Relaxed surfaces of NbNiSi (Pnma)

Miller indices refer to the conventional cell with roughly a = 6.2 Å, b = 3.6 Å, c = 7.0 Å. A slab's termination, or an adsorbate's site, needn't be the most stable one. Unless it was free, the lattice is the bulk crystal's, which may come from another functional.

A (211) slab (20 Nb, 20 Ni and 20 Si atoms), relaxed in r2SCAN:
60
Lattice="7.9471 0 0 -3.3861 8.9987 0 0 0 25.472" pbc="T T F"
Ni 6.507 0.495 7.69
Si 1.162 5.198 7.74
Si 5.192 4.904 8.018
Si 4.437 1.299 8.213
Ni -0.838 6.256 8.204
Nb 4.772 7.5 8.174
Nb 2.384 2.914 8.288
Nb -0.631 3.466 8.413
Ni -0.878 8.924 8.367
Si 0.575 1.117 8.481
Nb 1.518 7.69 8.561
Ni 3.159 5.376 8.893
Ni 4.838 3.176 9.588
Si -0.582 7.491 10.095
Nb 6.327 0.879 10.171
Si 3.373 7.221 10.336
Nb 0.692 5.175 10.393
Ni -2.556 8.592 10.446
Ni 0.847 2.337 10.501
Nb 5.529 5.685 10.565
Nb 3.301 1.084 10.681
Si 2.877 3.73 10.655
Si -1.147 3.389 10.944
Ni 1.417 7.719 11.377
Ni 3.124 5.577 11.959
Si 1.168 0.894 12.287
Nb 4.654 3.226 12.496
Si 5.144 0.641 12.55
Ni 7.117 1.925 12.696
Nb -1.026 7.573 12.678
Ni -0.863 4.721 12.776
Nb 3.894 8.071 12.794
Si 1.111 6.004 12.922
Nb 1.6 3.419 12.976
Si 5.086 5.752 13.185
Ni 3.13 1.068 13.513
Ni 1.451 7.925 14.095
Si -0.546 3.256 14.529
Si 3.377 2.916 14.817
Nb 2.953 5.562 14.791
Nb 0.725 0.96 14.907
Ni 5.407 4.309 14.971
Ni -2.523 7.052 15.026
Nb 5.562 1.471 15.079
Si -0.505 8.423 15.136
Nb -0.073 5.766 15.301
Si 3.45 8.153 15.377
Ni 1.416 3.47 15.884
Ni 3.095 1.269 16.579
Nb 1.35 7.954 16.911
Si 5.679 5.528 16.991
Nb -1.062 3.179 17.059
Ni 3.746 6.72 17.105
Nb 3.87 3.732 17.184
Ni 7.093 0.39 17.269
Si 1.818 5.346 17.259
Nb -1.904 8.144 17.298
Si 1.062 1.741 17.454
Si 5.092 1.448 17.732
Ni -0.253 6.15 17.782

A (212) slab (24 Nb, 24 Ni and 24 Si atoms), relaxed in r2SCAN:
72
Lattice="9.3981 0 0 4.1096 8.6921 0 0 0 26.4042" pbc="T T F"
Si 12.363 7.797 7.344
Nb 9.873 1.096 7.741
Si 5.919 5.202 8.11
Ni 7.066 0.846 8.156
Si 2.347 2.954 8.238
Nb 3.339 5.387 8.183
Ni 5.206 7.401 8.153
Ni 2.93 0.731 8.513
Nb 4.947 2.83 8.69
Ni 10.6 7.031 8.738
Si 5.126 0.192 8.951
Si 8.254 2.401 9.202
Nb 7.747 6.785 9.21
Nb 9.863 4.492 9.401
Ni 7.031 4.135 9.851
Nb 12.658 8.453 9.99
Ni 1.119 1.847 10.117
Si 5.866 8.317 10.116
Ni 2.986 3.748 10.413
Ni 6.478 1.465 10.545
Nb 4.945 5.861 10.546
Si 11.736 5.965 10.467
Nb 3.701 1.178 11.072
Si 5.257 3.32 11.184
Si 8.271 5.381 11.325
Nb 9.79 7.568 11.301
Nb 8.548 2.797 11.885
Ni 7.015 7.213 11.886
Si 1.772 2.73 12.112
Ni 10.459 4.893 12.062
Si 7.616 0.378 12.364
Ni 12.418 6.902 12.4
Nb 0.856 0.29 12.501
Ni 6.489 4.583 12.617
Nb 3.692 4.28 13.086
Si 5.221 6.413 13.13
Nb 5.706 1.912 13.318
Si 8.286 8.471 13.275
Ni 2.909 1.608 13.787
Nb 8.542 5.902 13.903
Si 11.18 5.814 14.041
Ni 10.487 7.982 14.004
Ni 8.337 1.298 14.342
Si 7.626 3.461 14.292
Nb 10.248 3.395 14.519
Ni 6.492 7.671 14.518
Si 1.127 0.811 15.079
Nb 3.718 7.316 15.103
Si 4.141 2.872 15.22
Nb 5.698 5.014 15.332
Si 7.061 0.227 15.937
Nb 4.453 0.331 15.858
Ni 2.921 4.726 15.86
Ni 6.412 2.443 15.991
Ni 8.279 4.344 16.287
Si 7.642 6.567 16.289
Nb 10.248 6.431 16.415
Ni 2.367 2.057 16.553
Nb 8.933 1.7 17.004
Si 10.542 3.791 17.203
Nb 5.761 8.099 17.195
Si 4.272 6 17.453
Nb 4.451 3.362 17.715
Ni 12.306 7.853 17.667
Ni 6.468 5.461 17.891
Nb 6.059 0.805 18.222
Si 7.051 3.238 18.167
Ni 11.73 5.345 18.248
Si 3.479 0.99 18.295
Ni 8.302 7.483 18.251
Nb 8.923 5.096 18.663
Si 10.543 7.087 19.06

A (201) slab (16 Nb, 16 Ni and 16 Si atoms), relaxed in r2SCAN:
48
Lattice="3.6681 0 0 0 15.4088 0 0 0 25.4207" pbc="T T F"
Si 0.917 2.061 7.459
Ni 2.751 3.336 7.701
Nb 0.917 5.223 7.785
Ni 0.917 15.149 7.844
Nb 0.917 12.046 8.131
Si 0.917 7.856 8.201
Si 2.751 13.849 8.431
Nb 2.751 9.793 8.848
Nb 2.751 1.068 9.182
Ni 2.751 6.951 9.199
Ni 0.917 3.188 9.545
Si 2.751 4.619 9.483
Ni 2.751 12.225 10.241
Si 0.917 10.865 10.391
Nb 0.917 14.295 10.428
Ni 0.917 8.506 10.514
Nb 0.917 5.696 10.931
Si 0.917 1.44 11.097
Si 2.751 7.513 11.455
Nb 2.751 3.287 11.725
Ni 2.751 0.473 12.041
Nb 2.751 10.038 12.102
Si 2.751 13.502 12.174
Ni 0.917 12.126 12.326
Ni 2.751 5.789 13.094
Si 0.917 4.413 13.247
Nb 0.917 7.877 13.319
Ni 0.917 2.033 13.38
Nb 0.917 14.628 13.695
Si 0.917 10.402 13.966
Si 2.751 1.067 14.324
Nb 2.751 12.219 14.49
Ni 2.751 9.409 14.907
Nb 2.751 3.62 14.993
Si 2.751 7.05 15.03
Ni 0.917 5.69 15.18
Si 0.917 13.296 15.937
Ni 2.751 14.727 15.876
Nb 0.917 1.439 16.238
Ni 0.917 10.964 16.222
Nb 0.917 8.122 16.573
Si 0.917 4.067 16.99
Si 2.751 10.059 17.22
Nb 2.751 5.87 17.289
Ni 2.751 2.767 17.577
Nb 2.751 12.692 17.636
Ni 0.917 14.579 17.72
Si 2.751 0.446 17.962

A (103) slab (20 Nb, 20 Ni and 20 Si atoms), relaxed in r2SCAN:
60
Lattice="3.6681 0 0 0 19.9325 0 0 0 25.4634" pbc="T T F"
Si 2.751 0.758 7.628
Ni 2.751 14.87 7.815
Si 2.751 17.085 7.995
Nb 0.917 18.99 8.332
Ni 0.917 6.15 8.37
Nb 2.751 8.509 8.364
Si 0.917 13.785 8.372
Nb 2.751 11.964 8.461
Nb 0.917 2.299 8.571
Ni 2.751 4.289 8.62
Si 0.917 10.256 9.03
Ni 0.917 16.171 9.034
Si 2.751 6.327 9.652
Ni 2.751 0.587 9.917
Ni 0.917 12.337 10.339
Nb 2.751 14.472 10.347
Si 2.751 2.819 10.392
Nb 0.917 8.028 10.494
Nb 2.751 17.759 10.536
Nb 0.917 4.699 10.613
Ni 2.751 10.144 10.555
Si 0.917 19.613 10.904
Ni 0.917 1.953 11.389
Si 0.917 16.062 11.403
Si 2.751 12.193 11.676
Ni 2.751 6.364 12.024
Si 2.751 8.64 12.368
Nb 0.917 10.523 12.581
Nb 2.751 0.311 12.734
Nb 0.917 13.809 12.73
Ni 0.917 18.034 12.663
Ni 2.751 16.018 12.8
Nb 2.751 3.597 12.882
Si 0.917 5.48 13.096
Ni 0.917 7.756 13.439
Si 0.917 1.927 13.787
Ni 2.751 12.167 14.075
Si 2.751 17.99 14.06
Si 2.751 14.439 14.56
Ni 0.917 3.976 14.909
Nb 2.751 9.42 14.85
Nb 0.917 16.293 14.927
Nb 2.751 6.092 14.969
Ni 2.751 1.783 15.124
Si 0.917 11.3 15.072
Nb 0.917 19.58 15.117
Ni 0.917 13.532 15.546
Si 0.917 7.792 15.812
Si 2.751 3.863 16.433
Ni 2.751 17.881 16.43
Ni 0.917 9.831 16.843
Nb 2.751 11.821 16.893
Nb 0.917 2.155 17.002
Si 2.751 0.335 17.091
Nb 0.917 5.61 17.099
Ni 2.751 7.969 17.093
Nb 2.751 15.062 17.132
Si 0.917 16.967 17.468
Ni 0.917 19.182 17.648
Si 0.917 13.362 17.835

A (101) slab (12 Nb, 12 Ni and 12 Si atoms), relaxed in r2SCAN:
36
Lattice="3.6681 0 0 0 9.3981 0 0 0 27.2999" pbc="T T F"
Si 0.917 6.952 7.374
Nb 2.751 8.889 7.592
Nb 0.917 4.328 7.733
Ni 2.751 2.461 8.151
Si 0.917 1.182 8.254
Ni 2.751 6.403 8.607
Ni 0.917 8.321 9.417
Si 2.751 4.221 9.529
Ni 0.917 2.881 9.987
Nb 2.751 0.852 10.347
Nb 0.917 5.728 10.586
Si 2.751 7.636 10.582
Si 0.917 1.756 12.049
Nb 2.751 3.688 12.07
Nb 0.917 8.551 12.24
Ni 2.751 6.483 12.646
Si 0.917 5.224 13.173
Ni 2.751 1.111 13.252
Ni 0.917 2.998 14.048
Si 2.751 8.283 14.127
Ni 0.917 7.025 14.653
Nb 2.751 4.957 15.06
Nb 0.917 0.422 15.23
Si 2.751 2.354 15.251
Si 0.917 5.872 16.718
Nb 2.751 7.779 16.714
Nb 0.917 3.258 16.952
Ni 2.751 1.229 17.313
Si 0.917 9.286 17.771
Ni 2.751 5.187 17.882
Ni 0.917 7.105 18.693
Si 2.751 2.927 19.046
Ni 0.917 1.648 19.149
Nb 2.751 9.18 19.567
Nb 0.917 4.618 19.708
Si 2.751 6.556 19.926

A (301) slab (24 Nb, 24 Ni and 24 Si atoms), relaxed in r2SCAN:
72
Lattice="3.6681 0 0 0 22.044 0 0 0 25.8074" pbc="T T F"
Si 0.917 21.525 7.489
Nb 2.751 14.588 7.674
Nb 0.917 3.654 7.787
Si 0.917 9.094 7.783
Ni 0.917 6.744 7.875
Si 2.751 18.016 7.937
Ni 2.751 10.32 8.104
Ni 0.917 16.642 8.095
Nb 2.751 1.295 8.168
Ni 2.751 20.434 8.161
Si 2.751 5.399 8.311
Nb 0.917 12.44 8.383
Nb 2.751 7.917 9.384
Si 0.917 14.787 9.487
Nb 0.917 18.986 9.59
Ni 0.917 21.884 9.747
Si 0.917 2.169 9.854
Ni 2.751 3.546 9.908
Ni 0.917 9.965 9.989
Si 2.751 11.367 10.044
Ni 2.751 13.636 10.193
Nb 2.751 16.559 10.175
Nb 0.917 5.598 10.34
Si 2.751 20.743 10.463
Si 0.917 8.041 11.317
Nb 2.751 1.136 11.451
Nb 0.917 12.259 11.706
Ni 0.917 15.182 11.751
Si 0.917 17.535 11.835
Ni 2.751 18.86 11.811
Ni 0.917 3.204 11.925
Si 2.751 4.593 11.978
Nb 2.751 9.795 12.146
Ni 2.751 6.966 12.152
Nb 0.917 20.852 12.355
Si 2.751 14.018 12.467
Si 0.917 1.262 13.341
Nb 2.751 16.472 13.452
Nb 0.917 5.485 13.662
Ni 0.917 8.314 13.656
Si 0.917 10.687 13.829
Ni 2.751 12.076 13.882
Ni 0.917 18.464 13.996
Si 2.751 19.789 13.972
Ni 2.751 0.098 14.057
Nb 2.751 3.021 14.102
Nb 0.917 14.144 14.357
Si 2.751 7.239 14.49
Si 0.917 16.581 15.345
Nb 2.751 9.682 15.467
Ni 0.917 1.645 15.615
Nb 0.917 20.765 15.633
Si 0.917 3.913 15.763
Ni 2.751 5.315 15.818
Ni 0.917 11.734 15.899
Si 2.751 13.111 15.954
Ni 2.751 15.44 16.06
Nb 2.751 18.338 16.217
Si 2.751 0.493 16.321
Nb 0.917 7.363 16.424
Nb 2.751 2.84 17.425
Si 0.917 9.881 17.497
Nb 0.917 13.985 17.64
Ni 0.917 16.891 17.646
Ni 0.917 4.96 17.703
Ni 2.751 20.682 17.712
Ni 2.751 8.536 17.933
Si 0.917 19.308 17.87
Si 2.751 6.186 18.024
Nb 2.751 11.626 18.02
Nb 0.917 0.692 18.133
Si 2.751 15.799 18.318

A (302) slab (24 Nb, 24 Ni and 24 Si atoms), relaxed in r2SCAN:
72
Lattice="3.6681 0 0 0 24.5318 0 0 0 25.8233" pbc="T T F"
Nb 0.917 1.767 7.582
Si 0.917 23.145 7.61
Si 0.917 4.431 7.691
Ni 2.751 24.442 7.708
Ni 0.917 20.883 8.247
Nb 2.751 6.291 8.263
Ni 2.751 3.648 8.799
Nb 0.917 17.832 8.901
Si 2.751 19.657 8.981
Si 0.917 7.833 9.217
Nb 0.917 11.038 9.319
Si 2.751 1.371 9.351
Ni 2.751 9.106 9.373
Nb 2.751 22.351 9.433
Si 0.917 13.672 9.453
Ni 0.917 24.502 9.558
Ni 0.917 5.401 9.949
Nb 2.751 15.663 9.871
Nb 0.917 2.645 10.637
Ni 2.751 12.91 10.566
Nb 0.917 20.332 10.913
Si 2.751 4.51 10.962
Ni 2.751 18.246 10.966
Si 2.751 10.58 11.057
Nb 2.751 7.117 11.222
Ni 0.917 9.172 11.237
Si 0.917 16.908 11.277
Si 0.917 22.948 11.294
Nb 2.751 0.326 11.722
Ni 0.917 14.567 11.691
Ni 2.751 22.097 12.332
Nb 0.917 11.843 12.369
Si 2.751 19.744 12.737
Ni 2.751 2.982 12.778
Nb 0.917 5.093 12.763
Si 2.751 13.714 12.766
Ni 0.917 18.401 13.046
Si 0.917 1.639 13.086
Si 0.917 7.669 13.057
Nb 2.751 16.29 13.06
Nb 2.751 9.54 13.454
Ni 0.917 23.818 13.491
Ni 2.751 6.816 14.132
Nb 0.917 21.057 14.102
Si 2.751 4.475 14.547
Si 2.751 22.967 14.529
Ni 2.751 12.211 14.587
Nb 0.917 14.266 14.601
Si 0.917 10.803 14.766
Nb 2.751 1.051 14.91
Ni 0.917 3.137 14.857
Si 0.917 16.873 14.862
Nb 2.751 18.738 15.186
Ni 0.917 8.473 15.257
Ni 2.751 15.982 15.874
Nb 0.917 5.72 15.952
Ni 2.751 21.413 16.265
Si 2.751 7.711 16.371
Nb 0.917 23.564 16.391
Nb 2.751 10.345 16.505
Ni 0.917 12.277 16.45
Si 0.917 20.012 16.472
Si 2.751 13.55 16.606
Si 0.917 1.726 16.842
Nb 2.751 3.551 16.922
Ni 0.917 17.735 17.025
Ni 2.751 0.5 17.576
Nb 0.917 15.092 17.561
Si 2.751 16.952 18.133
Ni 0.917 21.473 18.115
Nb 2.751 19.616 18.242
Si 2.751 22.77 18.213

A (113) slab (24 Nb, 24 Ni and 24 Si atoms), relaxed in r2SCAN with the first 29 atoms held:
72
Lattice="7.2165 0 0 -1.6231 11.8114 0 0 0 25.9762" pbc="T T F"
Nb 6.039 4.484 10.895
Si 6.179 1.838 11.044
Nb 1.499 2.594 11.001
Ni 1.517 5.376 11.19
Si 2.09 7.587 11.161
Si 3.503 4.225 11.607
Ni 4.077 6.436 11.578
Si -0.586 9.974 11.724
Nb 4.095 9.218 11.767
Ni 2.328 0.034 11.947
Nb -0.446 7.328 11.873
Ni 1.401 9.243 12.706
Nb 4.175 1.949 12.781
Nb 6.851 0.059 12.886
Si 2.692 11.115 12.93
Si 0.226 5.052 13.046
Ni -0.348 2.841 13.075
Si 1.639 1.69 13.492
Ni 2.212 3.901 13.464
Si 4.766 7.439 13.609
Nb 2.23 6.683 13.653
Nb 4.906 4.793 13.758
Ni -1.159 9.311 13.833
Ni -0.464 6.709 14.591
Nb 0.687 11.226 14.666
Si 0.827 8.58 14.815
Nb 3.363 9.336 14.772
Si 5.578 2.518 14.932
Ni 5.004 0.307 14.961
Si 0.202 0.889 7.371
Ni 5.465 10.523 7.678
Si 4.612 3.209 7.837
Si 0.091 9.219 7.815
Ni 0.528 11.485 7.947
Nb 4.897 0.589 8.22
Nb 2.189 2.389 8.166
Ni 5.977 4.953 8.396
Ni 6.644 2.53 8.874
Nb 0.707 7.038 9.043
Si 0.857 4.414 9.074
Nb 3.325 5.101 9.196
Si 3.88 10.067 9.185
Ni 3.418 7.864 9.439
Si 5.369 6.777 9.586
Ni 5.894 8.975 9.691
Si 2.929 0.678 9.894
Nb -1.285 11.754 9.902
Nb 1.409 9.828 9.973
Ni 4.237 2.57 10.056
Ni 3.295 11.765 10.824
Ni 0.354 1.397 15.323
Si 5.36 10.984 15.316
Si 2.893 4.908 15.521
Nb 0.358 4.167 15.617
Nb 3.042 2.245 15.66
Ni 4.198 6.8 15.699
Ni 4.886 4.194 16.445
Nb -1.131 8.795 16.529
Nb 1.553 6.849 16.665
Si 6.204 6.194 16.763
Ni 1.501 9.568 16.806
Si 2.135 11.748 17.013
Ni 4.074 10.649 17.094
Nb -0.435 11.539 17.339
Nb 5.763 1.693 17.354
Si 3.499 8.477 17.413
Si 1.02 2.276 17.494
Ni 2.374 4.209 17.662
Ni 3.147 1.81 18.132
Nb 4.033 6.059 18.128
Nb -0.26 4.34 18.281
Si 4.475 3.56 18.71

A (010) slab (12 Nb, 12 Ni and 12 Si atoms), relaxed in r2SCAN:
36
Lattice="6.2147 0 0 0 7.05 0 0 0 23.9502" pbc="T T F"
Si 4.507 0.626 7.26
Si 1.4 2.899 7.26
Ni 2.212 0.555 7.505
Ni 5.319 2.97 7.505
Nb 3.048 4.944 7.511
Nb 6.155 5.631 7.511
Nb 0.095 1.253 9.124
Nb 3.202 2.272 9.124
Ni 0.964 3.99 9.285
Si 4.856 4.31 9.252
Si 1.749 6.265 9.252
Ni 4.071 6.585 9.285
Nb 2.985 4.752 11.048
Nb 6.093 5.823 11.048
Ni 2.201 0.464 11.082
Si 4.496 0.874 11.056
Si 1.389 2.651 11.056
Ni 5.309 3.061 11.082
Nb 0.122 1.227 12.902
Nb 3.229 2.298 12.902
Ni 0.906 3.989 12.868
Si 4.826 4.399 12.894
Si 1.718 6.176 12.894
Ni 4.013 6.586 12.868
Ni 2.143 0.465 14.665
Si 4.466 0.785 14.698
Si 1.358 2.74 14.698
Ni 5.251 3.06 14.665
Nb 3.013 4.778 14.826
Nb 6.12 5.797 14.826
Nb 0.059 1.419 16.439
Nb 3.167 2.106 16.439
Ni 0.895 4.08 16.445
Ni 4.003 6.495 16.445
Si 4.815 4.151 16.691
Si 1.708 6.424 16.691
